Relaxed crystal structures

ScZr2Te (I-4), relaxed in r2SCAN:
{"group": "I-4", "cell": {"a": 11.384, "c": 5.679}, "sites": [["Sc", "8g", 0.0252, 0.1461, 0.2279], ["Zr", "8g", 0.084, 0.6025, 0.0367], ["Zr", "8g", 0.1831, 0.7155, 0.4883], ["Te", "8g", 0.035, 0.2053, 0.7266]]}

Zr2VSb (I-42m), no spin, relaxed in r2SCAN:
{"group": "I-42m", "cell": {"a": 10.807, "c": 5.614}, "sites": [["Zr", "8f", 0.3514, 0, 0], ["Zr", "8i", 0.2185, 0.2185, 0.2162], ["V", "8i", 0.0781, 0.0781, 0.8232], ["Sb", "8g", 0.2676, 0, 0.5]]}

Nb3As (I-4), relaxed in r2SCAN:
{"group": "I-4", "cell": {"a": 10.355, "c": 5.188}, "sites": [["Nb", "8g", 0.0151, 0.1445, 0.2354], ["Nb", "8g", 0.0825, 0.5954, 0.0133], ["Nb", "8g", 0.1921, 0.7178, 0.4958], ["As", "8g", 0.0266, 0.209, 0.7362]]}

Zr2TiSb (I-4), relaxed in r2SCAN:
{"group": "I-4", "cell": {"a": 11.105, "c": 5.646}, "sites": [["Zr", "8g", 0.0348, 0.1443, 0.2294], ["Zr", "8g", 0.0789, 0.6107, 0.0432], ["Ti", "8g", 0.1766, 0.716, 0.4874], ["Sb", "8g", 0.0454, 0.2115, 0.7255]]}

Zr3Sb (I-4), relaxed in PBEsol:
{"group": "I-4", "cell": {"a": 11.274, "c": 5.638}, "sites": [["Zr", "8g", 0.0239, 0.1419, 0.2254], ["Zr", "8g", 0.0802, 0.6057, 0.0379], ["Zr", "8g", 0.1856, 0.7163, 0.4853], ["Sb", "8g", 0.0342, 0.2111, 0.7225]]}

Sc2ZrAs (I-4), relaxed in r2SCAN:
{"group": "I-4", "cell": {"a": 11.075, "c": 5.464}, "sites": [["Sc", "8g", 0.0312, 0.1408, 0.2298], ["Zr", "8g", 0.0789, 0.6032, 0.0114], ["Sc", "8g", 0.175, 0.7137, 0.5013], ["As", "8g", 0.0419, 0.2012, 0.7261]]}

Th3Sb (I-4), relaxed in r2SCAN:
{"group": "I-4", "cell": {"a": 12.8, "c": 6.253}, "sites": [["Th", "8g", 0.0248, 0.1379, 0.228], ["Th", "8g", 0.082, 0.6056, 0.0207], ["Th", "8g", 0.1833, 0.7193, 0.4948], ["Sb", "8g", 0.0372, 0.2069, 0.7255]]}
